Relaxed point defects in Sr3PtSb2 (Pnma)

Each is one defect in a periodic cell, named by the atoms that it adds and removes. Nearby atoms may have rearranged, and its site needn't be the most stable one. Unless it was free, the lattice is the bulk crystal's, which may come from another functional.

Pt in place of one Sb atom (Pt13Sb23Sr36, charge -1), relaxed in r2SCAN+rVV10:
72
Lattice="0 0 12.5027 12.8062 0 0 0 14.1013 0" pbc="T T T"
Sb 10.228 1.175 0.056
Sb 10.258 5.87 0.089
Sb 10.258 10.578 0.086
Sr 4.965 1.184 0.486
Sr 4.915 5.88 0.608
Sr 4.916 10.58 0.601
Sr 0.722 1.173 1.523
Sr 0.721 5.881 1.518
Sr 0.721 10.578 1.514
Pt 7.968 1.181 1.651
Pt 7.972 5.872 1.674
Pt 7.966 10.575 1.677
Sb 6.603 3.52 2.384
Sb 6.595 8.224 2.404
Sb 6.604 12.934 2.375
Sr 9.915 3.529 2.478
Sr 9.917 8.224 2.519
Sr 9.917 12.919 2.473
Sr 3.531 12.937 3.743
Sr 3.532 3.506 3.751
Sb 0.213 8.224 3.85
Sr 3.53 8.222 3.78
Sb 0.211 3.51 3.851
Sb 0.213 12.936 3.854
Pt 1.563 1.17 4.579
Pt 1.572 5.868 4.561
Pt 1.572 10.582 4.559
Sr 7.11 1.175 4.697
Sr 7.111 5.86 4.716
Sr 7.116 10.595 4.709
Sr 11.318 5.862 5.627
Sr 11.317 10.583 5.628
Sr 11.291 1.174 5.66
Sb 3.871 1.167 6.203
Sb 3.858 5.851 6.186
Sb 3.855 10.596 6.186
Sb 8.931 3.52 6.343
Sb 8.966 8.224 6.277
Sb 8.942 12.93 6.332
Sr 1.475 3.516 6.896
Sr 1.485 8.218 6.883
Sr 1.476 12.933 6.895
Sr 5.709 8.218 7.788
Sr 5.746 3.463 7.889
Pt 11.231 8.227 7.924
Sr 5.753 12.957 7.884
Pt 11.2 3.513 7.954
Pt 11.211 12.937 7.958
Sb 12.564 1.176 8.68
Sb 12.593 5.868 8.652
Sb 12.597 10.578 8.652
Sr 9.124 1.172 8.79
Sr 9.275 5.897 8.757
Sr 9.281 10.564 8.764
Sr 3.006 1.174 9.965
Sr 2.894 5.852 9.982
Sr 2.902 10.591 9.975
Pt 6.155 1.17 10.118
Sb 6.207 5.919 10.104
Sb 6.216 10.523 10.105
Pt 4.855 3.521 10.827
Pt 4.79 8.226 10.815
Pt 4.851 12.922 10.823
Sr 12.101 3.514 10.976
Sr 12.093 8.217 10.966
Sr 12.1 12.923 10.977
Sr 7.848 3.521 11.816
Sr 7.836 12.958 11.814
Sr 7.885 8.231 11.881
Sb 2.54 3.531 12.406
Sb 2.516 8.229 12.393
Sb 2.534 12.936 12.404

Sb in place of one Sr atom (Pt12Sb25Sr35, charge -1), relaxed in r2SCAN+rVV10:
72
Lattice="0 0 12.5027 12.8062 0 0 0 14.1013 0" pbc="T T T"
Sb 10.261 5.871 0.09
Sb 10.264 10.568 0.088
Sr 4.933 5.898 0.647
Sr 4.934 10.534 0.644
Sr 4.897 1.167 0.678
Sr 0.692 5.896 1.547
Sr 0.69 10.552 1.547
Sb 1.505 1.163 1.62
Pt 7.892 1.168 1.666
Pt 7.995 5.864 1.703
Pt 7.999 10.575 1.702
Sr 9.977 3.412 2.381
Sb 6.627 3.537 2.439
Sb 6.621 8.222 2.424
Sb 6.627 12.907 2.44
Sr 9.976 13.021 2.384
Sr 9.929 8.222 2.527
Sr 3.506 3.477 3.69
Sr 3.507 12.959 3.693
Sb 0.184 3.536 3.806
Sr 3.521 8.218 3.784
Sb 0.181 12.9 3.812
Sb 0.2 8.221 3.881
Pt 1.533 1.166 4.415
Pt 1.559 5.849 4.562
Pt 1.562 10.588 4.564
Sr 7.125 1.178 4.74
Sr 7.133 5.854 4.734
Sr 7.135 10.592 4.736
Sr 11.309 5.842 5.647
Sr 11.31 10.595 5.648
Sr 11.356 1.174 5.664
Sb 3.786 1.171 6.168
Sb 3.843 5.86 6.164
Sb 3.842 10.581 6.171
Sb 8.948 3.508 6.396
Sb 8.953 8.22 6.353
Sb 8.954 12.936 6.386
Sr 1.449 3.491 6.844
Sr 1.448 12.959 6.849
Sr 1.459 8.22 6.9
Sr 5.662 3.495 7.781
Sr 5.678 8.214 7.763
Sr 5.661 12.938 7.784
Pt 11.244 3.515 7.998
Pt 11.232 8.226 7.97
Pt 11.24 12.93 7.997
Sb 12.594 1.169 8.715
Sb 12.587 5.845 8.698
Sb 12.583 10.6 8.703
Sr 9.271 1.17 8.837
Sr 9.287 5.86 8.78
Sr 9.281 10.587 8.783
Sr 2.87 1.171 9.982
Sr 2.864 5.875 9.96
Sr 2.868 10.568 9.954
Sb 6.134 1.166 10.096
Sb 6.171 5.873 10.082
Sb 6.166 10.562 10.082
Pt 4.789 3.537 10.842
Pt 4.838 8.219 10.801
Pt 4.782 12.909 10.847
Sr 12.097 8.217 10.978
Sr 12.135 3.391 11.137
Sr 12.135 13.042 11.138
Sr 7.818 3.563 11.863
Sr 7.893 8.223 11.891
Sr 7.819 12.875 11.862
Sb 10.003 1.163 12.382
Sb 2.564 3.594 12.407
Sb 2.546 8.221 12.396
Sb 2.57 12.845 12.422

Sb in place of one Sr atom (Pt12Sb25Sr35, charge -3), loosely relaxed in r2SCAN+rVV10:
72
Lattice="0 0 12.5027 12.8062 0 0 0 14.1013 0" pbc="T T T"
Sb 10.237 1.176 0.048
Sb 2.567 3.615 0.145
Sb 10.257 5.876 0.061
Sb 10.255 10.574 0.056
Sb 2.559 12.835 0.127
Sr 4.834 1.171 0.573
Sr 4.929 5.872 0.614
Sr 4.929 10.577 0.617
Sr 0.737 1.179 1.554
Sr 0.696 5.896 1.565
Sr 0.692 10.555 1.568
Pt 7.966 1.173 1.661
Pt 7.983 5.878 1.693
Pt 7.985 10.574 1.681
Sb 6.635 3.539 2.413
Sb 6.611 8.227 2.42
Sb 6.637 12.912 2.409
Sr 9.935 3.509 2.491
Sr 9.927 8.226 2.485
Sr 9.935 12.932 2.49
Sr 3.489 3.585 3.622
Sr 3.49 12.856 3.624
Sr 3.504 8.226 3.761
Sb 0.175 3.534 3.926
Sb 0.176 8.222 3.887
Sb 0.177 12.916 3.919
Pt 1.547 1.174 4.514
Pt 1.55 5.883 4.604
Pt 1.55 10.556 4.606
Sr 7.164 1.176 4.661
Sr 7.117 5.857 4.732
Sr 7.115 10.596 4.733
Sb 3.993 1.171 5.693
Sr 11.333 1.173 5.657
Sr 11.325 5.852 5.668
Sr 11.324 10.596 5.665
Sb 3.846 5.868 6.158
Sb 3.851 10.575 6.159
Sb 8.943 3.524 6.345
Sb 8.924 8.221 6.402
Sb 8.941 12.923 6.354
Sr 1.485 8.231 6.908
Sr 1.632 3.372 6.976
Sr 1.632 13.073 6.971
Sr 5.581 3.394 7.743
Sr 5.579 13.05 7.739
Sr 5.65 8.221 7.8
Pt 11.266 3.502 7.973
Pt 11.216 8.222 7.981
Pt 11.259 12.939 7.976
Sb 12.611 1.171 8.685
Sb 12.606 5.858 8.664
Sb 12.599 10.592 8.672
Sr 9.312 1.179 8.784
Sr 9.269 5.82 8.792
Sr 9.261 10.619 8.79
Sb 3.414 1.171 9.501
Sr 2.836 5.791 10.046
Sb 6.312 1.176 10.123
Sb 6.129 5.794 10.081
Sr 2.829 10.666 10.05
Sb 6.112 10.661 10.081
Pt 4.648 13.057 10.746
Pt 4.658 3.421 10.759
Pt 4.831 8.226 10.773
Sr 12.186 3.477 11
Sr 12.095 8.218 10.972
Sr 12.179 12.964 11.003
Sr 7.815 3.552 11.892
Sr 7.842 8.23 11.859
Sr 7.818 12.907 11.884
Sb 2.52 8.221 12.379

Sb in place of one Sr atom (Pt12Sb25Sr35, charge -2, atomic moments summing to 0.4 μB), loosely relaxed in r2SCAN+rVV10:
72
Lattice="0 0 12.5027 12.8062 0 0 0 14.1013 0" pbc="T T T"
Sb 10.236 1.174 0.054
Sb 2.561 3.598 0.109
Sb 10.248 5.868 0.052
Sb 10.252 10.579 0.057
Sb 2.561 12.859 0.11
Sr 4.841 1.173 0.573
Sr 4.926 5.855 0.617
Sr 4.925 10.594 0.617
Sr 0.729 1.18 1.569
Sr 0.693 5.884 1.562
Sr 0.689 10.574 1.565
Pt 7.963 1.175 1.67
Pt 7.977 5.876 1.686
Pt 7.981 10.573 1.681
Sb 6.634 3.532 2.42
Sb 6.61 8.227 2.41
Sb 6.637 12.92 2.416
Sr 9.938 3.517 2.486
Sr 9.929 8.222 2.471
Sr 9.939 12.929 2.485
Sr 3.503 3.56 3.664
Sr 3.503 12.887 3.661
Sr 3.507 8.223 3.759
Sb 0.19 3.529 3.921
Sb 0.185 8.222 3.875
Sb 0.193 12.92 3.919
Pt 1.57 1.173 4.55
Pt 1.552 5.879 4.593
Pt 1.553 10.562 4.594
Sr 7.154 1.175 4.68
Sr 7.126 5.87 4.718
Sr 7.125 10.586 4.719
Sr 11.346 1.171 5.662
Sr 11.325 5.862 5.665
Sr 11.327 10.586 5.665
Sb 3.981 1.169 5.833
Sb 3.851 5.877 6.148
Sb 3.856 10.571 6.147
Sb 8.955 3.527 6.345
Sb 8.958 12.919 6.35
Sb 8.924 8.222 6.405
Sr 1.494 8.229 6.902
Sr 1.623 3.409 6.983
Sr 1.622 13.039 6.985
Sr 5.625 3.456 7.727
Sr 5.624 12.989 7.728
Sr 5.648 8.22 7.807
Pt 11.271 3.508 7.97
Pt 11.222 8.224 7.978
Pt 11.272 12.935 7.977
Sb 12.609 1.174 8.681
Sb 12.603 5.866 8.67
Sb 12.601 10.583 8.676
Sr 9.317 1.178 8.765
Sr 9.272 5.832 8.794
Sr 9.268 10.612 8.793
Sb 3.356 1.17 9.472
Sr 2.833 5.795 10.044
Sb 6.319 1.176 10.091
Sb 6.116 5.792 10.094
Sr 2.828 10.66 10.053
Sb 6.109 10.663 10.088
Pt 4.585 3.315 10.698
Pt 4.589 13.132 10.7
Pt 4.826 8.228 10.783
Sr 12.175 3.478 11
Sr 12.088 8.22 10.979
Sr 12.17 12.966 11.003
Sr 7.816 3.546 11.895
Sr 7.843 8.23 11.856
Sr 7.817 12.911 11.892
Sb 2.531 8.224 12.397

Sb in place of one Pt atom (Pt11Sb25Sr36, charge -1), loosely relaxed in r2SCAN+rVV10:
72
Lattice="0 0 12.5027 12.8062 0 0 0 14.1013 0" pbc="T T T"
Sb 10.254 1.172 0.088
Sr 4.915 5.897 0.618
Sr 4.908 10.549 0.625
Sr 4.86 1.171 0.693
Sr 0.637 5.945 1.474
Sr 0.641 10.509 1.471
Sr 0.684 1.172 1.653
Pt 7.936 1.171 1.691
Pt 7.96 5.889 1.655
Pt 7.958 10.561 1.654
Sb 6.599 3.53 2.419
Sb 6.62 8.225 2.42
Sr 9.943 8.227 2.442
Sb 6.602 12.918 2.423
Sr 9.884 3.559 2.46
Sr 9.888 12.884 2.456
Sr 3.46 3.765 3.554
Sr 3.466 12.708 3.575
Sb 12.771 3.818 3.747
Sr 3.546 8.225 3.774
Sb 12.775 12.625 3.75
Sb 0.207 8.224 3.856
Pt 1.607 5.97 4.594
Pt 1.605 10.484 4.588
Sb 2.137 1.199 4.689
Sr 7.138 5.869 4.72
Sr 7.143 10.583 4.72
Sr 7.11 1.176 4.763
Sr 11.434 1.178 5.581
Sr 11.254 5.934 5.653
Sr 11.257 10.513 5.659
Sb 3.885 5.871 6.184
Sb 3.88 10.576 6.179
Sb 8.966 3.522 6.377
Sb 8.895 8.225 6.428
Sb 8.972 12.926 6.375
Sb 4.147 1.166 6.649
Sr 1.496 3.551 6.814
Sr 1.479 12.906 6.802
Sr 1.508 8.224 6.899
Sr 5.683 8.222 7.809
Pt 11.266 3.515 7.938
Sr 5.795 3.608 7.871
Sr 5.795 12.826 7.874
Pt 11.271 12.937 7.941
Pt 11.233 8.223 7.971
Sb 12.63 1.176 8.639
Sb 12.622 5.862 8.646
Sb 12.623 10.587 8.648
Sr 9.301 1.173 8.748
Sr 9.304 5.861 8.814
Sr 9.307 10.591 8.815
Sr 2.896 1.172 10.002
Sr 2.881 5.837 9.998
Sr 2.882 10.613 9.995
Sb 6.188 5.889 10.138
Sb 6.191 10.553 10.144
Sb 6.192 1.17 10.16
Pt 4.809 8.223 10.815
Pt 4.82 3.521 10.878
Sr 12.094 8.22 10.936
Pt 4.822 12.921 10.883
Sr 12.105 3.495 10.973
Sr 12.106 12.945 10.971
Sr 7.864 3.506 11.886
Sr 7.878 8.223 11.868
Sr 7.863 12.947 11.889
Sb 2.524 8.225 12.372
Sb 2.518 3.538 12.461
Sb 10.214 5.878 12.479
Sb 10.21 10.566 12.474
Sb 2.52 12.913 12.463

Pt in place of one Sb atom (Pt25Sb47Sr72, charge +1), relaxed in r2SCAN+rVV10:
144
Lattice="-12.8062 0 12.5027 12.8062 0 12.5027 0 14.1013 12.5027" pbc="T T T"
Sb 0.221 3.519 3.851
Pt 1.575 1.175 4.58
Sr -1.488 1.173 5.636
Sb 3.863 1.174 6.232
Sr 1.475 3.539 6.883
Pt -1.575 3.522 7.948
Sb -0.196 1.175 8.659
Sb -0.219 5.878 8.661
Sr -3.526 1.177 8.763
Sr -3.534 5.877 8.75
Sr 2.973 1.176 9.902
Sr 2.872 5.88 9.96
Sb -6.614 1.173 10.103
Pt 6.102 1.176 10.156
Pt 4.815 3.614 10.844
Sr -0.706 3.513 10.969
Sr -0.716 8.223 10.973
Sr 7.855 3.507 11.839
Sr -4.919 3.526 11.889
Sb 2.571 3.484 12.391
Sb 2.548 8.204 12.405
Sb 10.213 1.173 12.537
Sb -2.548 1.174 12.589
Sb -2.541 5.87 12.6
Sb -2.559 10.576 12.581
Sr -7.887 1.173 13.127
Sr 4.997 1.172 13.05
Sr -7.885 5.876 13.136
Sr 4.922 5.885 13.153
Sr -12.094 1.177 14.032
Sr 0.717 1.175 14.047
Sr 0.719 5.876 14.04
Sr 0.719 10.574 14.041
Pt -4.83 1.174 14.201
Pt 7.968 1.171 14.156
Pt -4.827 5.871 14.209
Pt 7.97 5.871 14.193
Pt -4.835 10.575 14.191
Sb -6.194 3.524 14.913
Sb 6.613 3.519 14.899
Sb -6.19 8.22 14.92
Sb 6.615 8.23 14.918
Sr -2.873 3.52 15
Sr 9.928 3.524 14.984
Sr -2.874 8.227 15.014
Sr -2.877 12.923 14.983
Sr -9.27 3.519 16.284
Sb 0.21 3.523 16.345
Sr 3.53 3.51 16.257
Sr 3.532 8.228 16.275
Sr 3.537 12.931 16.284
Sb 0.214 8.226 16.354
Sb 0.221 12.933 16.356
Pt 1.558 1.174 17.076
Pt -11.23 5.875 17.074
Pt 1.567 5.869 17.063
Pt 1.577 10.575 17.075
Sr -5.693 1.178 17.23
Sr 7.112 1.177 17.226
Sr -5.695 5.866 17.246
Sr 7.118 5.872 17.225
Sr -5.688 10.585 17.226
Sr 7.111 10.59 17.246
Sr -1.495 5.868 18.134
Sr 11.319 5.872 18.133
Sr -1.488 10.576 18.135
Sr -1.514 1.172 18.159
Sb 3.848 1.173 18.681
Sb -8.947 5.861 18.705
Sb 3.848 5.867 18.672
Sb -8.956 10.581 18.67
Sb 3.858 10.588 18.706
Sb 8.944 3.523 18.844
Sb -3.855 8.224 18.84
Sb 8.95 8.228 18.844
Sb -3.862 12.93 18.846
Sb -3.883 3.513 18.888
Sr 1.471 3.518 19.382
Sr -11.325 8.233 19.381
Sr 1.479 8.221 19.381
Sr 1.475 12.917 19.386
Sr 5.687 3.523 20.288
Sr -7.115 8.233 20.272
Sr 5.69 8.213 20.271
Sr -7.118 12.923 20.287
Sr -7.073 3.46 20.365
Pt -1.571 8.226 20.449
Pt 11.234 8.227 20.447
Sr 5.733 12.987 20.365
Pt -1.597 3.516 20.466
Pt -1.575 12.93 20.452
Sb -0.248 1.173 21.173
Sb -0.214 5.866 21.153
Sb -0.217 10.575 21.163
Sr -3.64 1.178 21.328
Sr -3.518 5.884 21.271
Sr -3.532 10.576 21.254
Sr 9.287 10.569 21.271
Sr 2.868 1.177 22.511
Sr 2.873 5.875 22.499
Sr -9.934 10.581 22.499
Sr 2.874 10.573 22.462
Sb -6.602 5.891 22.598
Sb 6.193 5.885 22.607
Sb -6.616 10.563 22.604
Sb 6.212 10.558 22.599
Pt 4.836 3.527 23.317
Pt -7.978 8.237 23.317
Pt 4.83 8.216 23.316
Pt 4.816 12.834 23.347
Pt -7.969 12.926 23.317
Sr -0.724 3.527 23.476
Sr -0.716 8.224 23.475
Sr -0.706 12.936 23.472
Sr 12.083 12.918 23.476
Sr 7.856 12.941 24.34
Sr -4.91 8.24 24.399
Sr 7.897 8.209 24.399
Sr -4.919 12.926 24.391
Sb 2.55 3.533 24.928
Sb 2.55 8.245 24.908
Sb -10.255 12.919 24.929
Sb 2.57 12.968 24.892
Sb -2.561 5.874 25.087
Sb -2.541 10.578 25.101
Sr -7.888 10.572 25.638
Sr 4.924 10.561 25.655
Sr 0.719 5.881 26.542
Sr 0.719 10.575 26.539
Pt -4.828 10.576 26.711
Sb -6.195 12.927 27.415
Sb 6.614 12.929 27.402
Sr -2.876 8.222 27.516
Sr -2.875 12.927 27.501
Sr 3.533 8.22 28.779
Sb 0.209 12.93 28.847
Sr 3.531 12.94 28.76
Sb 0.213 8.228 28.857
Pt 1.568 10.581 29.564
Sr -1.494 10.58 30.635
Sb -3.888 12.938 31.397
Sr 1.472 12.936 31.885
Pt -1.6 12.936 32.97
Sb -0.215 10.582 33.654

Pt in place of one Sb atom (Pt25Sb47Sr72, charge -3), relaxed in r2SCAN+rVV10:
144
Lattice="-12.8062 0 12.5027 12.8062 0 12.5027 0 14.1013 12.5027" pbc="T T T"
Sb 0.156 3.594 3.843
Pt 1.602 1.176 4.532
Sr -1.456 1.174 5.611
Pt 3.832 1.177 6.114
Sr 1.544 3.396 6.821
Pt -1.572 3.512 7.94
Sb -0.192 5.845 8.637
Sb -0.208 1.176 8.661
Sr -3.53 1.176 8.755
Sr -3.517 5.873 8.768
Sr 2.902 1.179 10.009
Sr 2.877 5.86 9.978
Sb -6.618 1.176 10.111
Sb 6.24 1.177 10.204
Pt 4.826 3.521 10.831
Sr -0.723 3.521 10.977
Sr -0.716 8.21 10.96
Sr -4.929 3.524 11.885
Sr 7.893 3.532 11.893
Sb 2.538 3.529 12.428
Sb 2.537 8.221 12.404
Sb -2.551 1.175 12.608
Sb 10.277 1.174 12.606
Sb -2.545 5.874 12.603
Sb -2.553 10.569 12.56
Sr -7.903 1.175 13.144
Sr -7.892 5.871 13.127
Sr 4.923 5.88 13.113
Sr 4.908 1.176 13.16
Sr 0.707 1.177 14.034
Sr 0.712 5.879 14.034
Sr 0.707 10.573 14.033
Sr -12.069 1.179 14.079
Pt -4.853 1.173 14.207
Pt 7.975 1.18 14.2
Pt -4.836 5.869 14.199
Pt 7.975 5.878 14.182
Pt -4.834 10.568 14.18
Sb -6.202 3.524 14.907
Sb 6.607 3.531 14.911
Sb -6.2 8.22 14.905
Sb 6.606 8.23 14.908
Sr -2.896 3.515 15.033
Sr 9.926 3.536 15.015
Sr -2.884 8.237 15.012
Sr -2.882 12.911 15.012
Sr -9.294 3.447 16.243
Sr 3.517 3.536 16.241
Sr 3.52 8.233 16.239
Sr 3.512 13 16.239
Sb 0.154 12.863 16.338
Sb 0.203 3.526 16.352
Sb 0.207 8.226 16.352
Pt 1.57 1.174 17.06
Pt -11.202 5.899 17.081
Pt 1.57 5.876 17.068
Pt 1.602 10.549 17.076
Sr 7.128 1.178 17.222
Sr -5.697 5.86 17.237
Sr 7.12 5.881 17.224
Sr -5.686 10.576 17.221
Sr 7.11 10.591 17.233
Sr -5.868 1.171 17.276
Sr -1.501 1.171 18.127
Sr -1.49 5.873 18.129
Sr 11.331 5.869 18.134
Sr -1.475 10.583 18.13
Sb 3.858 1.176 18.659
Sb -8.946 5.825 18.672
Sb 3.857 5.892 18.669
Sb -8.946 10.563 18.668
Sb 3.858 10.629 18.67
Sb -3.878 3.509 18.835
Sb -3.862 8.226 18.836
Sb 8.946 8.224 18.846
Sb 8.941 3.525 18.851
Sb -3.864 12.929 18.851
Sr 1.543 13.058 19.318
Sr 1.475 3.528 19.376
Sr -11.327 8.213 19.385
Sr 1.476 8.243 19.381
Sr -7.195 3.328 20.258
Sr 5.687 3.525 20.289
Sr -7.117 8.208 20.288
Sr 5.686 8.242 20.288
Sr -7.118 12.927 20.29
Sr 5.609 13.115 20.263
Pt -1.582 3.526 20.433
Pt -1.575 8.234 20.437
Pt 11.234 8.221 20.448
Pt -1.568 12.941 20.443
Sb -0.21 1.173 21.148
Sb -0.212 5.878 21.148
Sb -0.198 10.601 21.139
Sr -3.528 1.179 21.269
Sr -3.534 5.871 21.255
Sr -3.52 10.581 21.264
Sr 9.27 10.589 21.259
Sr 2.873 1.178 22.502
Sr 2.874 5.892 22.489
Sr -9.931 10.568 22.49
Sr 2.874 10.597 22.482
Sb -6.62 5.845 22.575
Sb 6.192 5.884 22.604
Sb -6.614 10.57 22.603
Sb 6.185 10.608 22.576
Pt 4.825 3.532 23.317
Pt -7.98 8.21 23.306
Pt 4.826 8.248 23.304
Pt -7.981 12.925 23.319
Pt 4.826 12.933 23.333
Sr -0.71 3.521 23.472
Sr -0.718 8.237 23.459
Sr -0.725 12.925 23.479
Sr 12.098 12.928 23.475
Sr -4.936 8.225 24.376
Sr 7.872 8.231 24.373
Sr -4.929 12.93 24.389
Sr 7.892 12.926 24.396
Sb 2.53 3.532 24.9
Sb 2.536 8.233 24.906
Sb -10.275 12.922 24.903
Sb 2.536 12.927 24.928
Sb -2.551 5.884 25.065
Sb -2.54 10.575 25.107
Sr -7.892 10.576 25.628
Sr 4.918 10.572 25.618
Sr 0.711 5.882 26.539
Sr 0.712 10.576 26.536
Pt -4.839 10.58 26.697
Sb -6.203 12.926 27.413
Sb 6.606 12.92 27.413
Sr -2.881 8.212 27.514
Sr -2.896 12.929 27.534
Sr 3.523 8.213 28.745
Sr 3.519 12.916 28.746
Sb 0.208 8.227 28.861
Sb 0.205 12.925 28.857
Pt 1.574 10.575 29.569
Sr -1.491 10.574 30.634
Sb -3.877 12.94 31.337
Sr 1.474 12.925 31.88
Pt -1.587 12.927 32.936
Sb -0.213 10.577 33.655

Pt in place of one Sb atom (Pt25Sb47Sr72, charge -2, atomic moments summing to 0.2 μB), relaxed in r2SCAN+rVV10:
144
Lattice="-12.8062 0 12.5027 12.8062 0 12.5027 0 14.1013 12.5027" pbc="T T T"
Sb 0.175 3.597 3.837
Pt 1.556 1.178 4.592
Sr -1.441 1.176 5.62
Pt 3.858 1.177 6.09
Sr 1.543 3.401 6.844
Pt -1.568 3.515 7.945
Sb -0.198 5.852 8.646
Sr -3.53 1.176 8.747
Sb -0.213 1.176 8.682
Sr -3.519 5.873 8.752
Sr 2.895 1.177 10.01
Sr 2.881 5.851 9.974
Sb -6.616 1.177 10.109
Sb 6.232 1.176 10.191
Pt 4.83 3.518 10.823
Sr -0.717 3.527 10.979
Sr -0.71 8.213 10.963
Sr -4.921 3.524 11.884
Sr 7.895 3.526 11.891
Sb 2.544 3.528 12.432
Sb 2.549 8.217 12.404
Sb -2.548 1.175 12.6
Sb 10.273 1.176 12.594
Sb -2.543 5.877 12.594
Sb -2.556 10.568 12.55
Sr -7.894 5.867 13.131
Sr 4.926 5.873 13.108
Sr -7.911 1.174 13.158
Sr 4.914 1.174 13.159
Sr 0.709 1.177 14.035
Sr 0.711 5.88 14.032
Sr 0.707 10.573 14.036
Sr -12.049 1.179 14.09
Pt -4.846 1.174 14.203
Pt 7.977 1.176 14.198
Pt -4.829 5.872 14.2
Pt 7.975 5.876 14.179
Pt -4.833 10.57 14.18
Sb -6.187 3.532 14.902
Sb 6.609 3.53 14.912
Sb -6.196 8.221 14.904
Sb 6.612 8.229 14.906
Sr -2.89 3.516 15.028
Sr 9.934 3.535 14.998
Sr -2.876 8.239 15.004
Sr -2.872 12.917 14.996
Sr -9.276 3.407 16.293
Sb 0.207 3.527 16.349
Sr 3.526 3.531 16.25
Sr 3.531 8.237 16.252
Sb 0.167 12.864 16.332
Sr 3.527 13.045 16.289
Sb 0.216 8.222 16.351
Pt 1.571 1.174 17.062
Pt -11.2 5.891 17.07
Pt 1.574 5.875 17.066
Pt 1.601 10.558 17.069
Sr 7.136 1.178 17.219
Sr -5.698 5.857 17.237
Sr 7.126 5.88 17.222
Sr -5.681 10.577 17.22
Sr 7.108 10.597 17.233
Sr -5.844 1.173 17.257
Sr -1.502 1.171 18.129
Sr -1.49 5.874 18.127
Sr 11.337 5.867 18.134
Sr -1.469 10.585 18.129
Sb 3.86 1.173 18.666
Sb -8.951 5.821 18.673
Sb 3.859 5.89 18.674
Sb -8.944 10.562 18.674
Sb 3.855 10.635 18.67
Sb -3.862 3.512 18.831
Sb -3.858 8.226 18.834
Sb 8.951 8.229 18.837
Sb 8.944 3.526 18.85
Sb -3.861 12.932 18.854
Sr 1.54 13.052 19.34
Sr 1.481 3.526 19.376
Sr -11.321 8.209 19.38
Sr 1.483 8.246 19.378
Sr -7.204 3.336 20.245
Sr 5.601 13.107 20.247
Sr 5.689 3.525 20.287
Sr -7.112 8.21 20.282
Sr 5.692 8.241 20.281
Sr -7.116 12.925 20.289
Pt -1.571 3.526 20.434
Pt -1.57 8.231 20.44
Pt 11.238 8.221 20.448
Pt -1.562 12.938 20.448
Sb -0.199 10.595 21.146
Sb -0.206 1.173 21.15
Sr -3.534 5.862 21.246
Sb -0.204 5.878 21.15
Sr 9.27 10.594 21.247
Sr -3.523 1.177 21.266
Sr -3.518 10.579 21.253
Sr 2.875 1.178 22.505
Sr 2.881 5.89 22.495
Sr -9.925 10.566 22.495
Sr 2.879 10.606 22.476
Sb -6.617 5.842 22.57
Sb 6.197 5.885 22.601
Sb -6.608 10.57 22.603
Sb 6.19 10.61 22.575
Pt 4.833 3.532 23.311
Pt -7.969 8.211 23.299
Pt 4.834 8.247 23.297
Pt -7.973 12.925 23.311
Pt 4.828 12.936 23.328
Sr -0.71 3.518 23.475
Sr -0.711 8.234 23.463
Sr -0.719 12.918 23.481
Sr 12.097 12.93 23.478
Sr -4.928 8.219 24.377
Sr 7.88 8.232 24.376
Sr -4.921 12.93 24.389
Sr 7.894 12.929 24.394
Sb 2.532 3.536 24.885
Sb 2.547 8.235 24.904
Sb -10.276 12.917 24.884
Sb 2.54 12.925 24.933
Sb -2.555 5.886 25.049
Sb -2.542 10.574 25.094
Sr -7.894 10.583 25.634
Sr 4.921 10.578 25.612
Sr 0.71 5.883 26.538
Sr 0.711 10.573 26.534
Pt -4.829 10.576 26.699
Sb -6.187 12.917 27.408
Sb 6.608 12.922 27.414
Sr -2.874 8.208 27.509
Sr -2.89 12.93 27.527
Sr 3.533 8.214 28.758
Sr 3.527 12.921 28.755
Sb 0.217 8.232 28.858
Sb 0.209 12.927 28.854
Pt 1.577 10.577 29.568
Sr -1.491 10.573 30.631
Sb -3.86 12.941 31.332
Sr 1.479 12.928 31.88
Pt -1.575 12.927 32.938
Sb -0.208 10.574 33.655
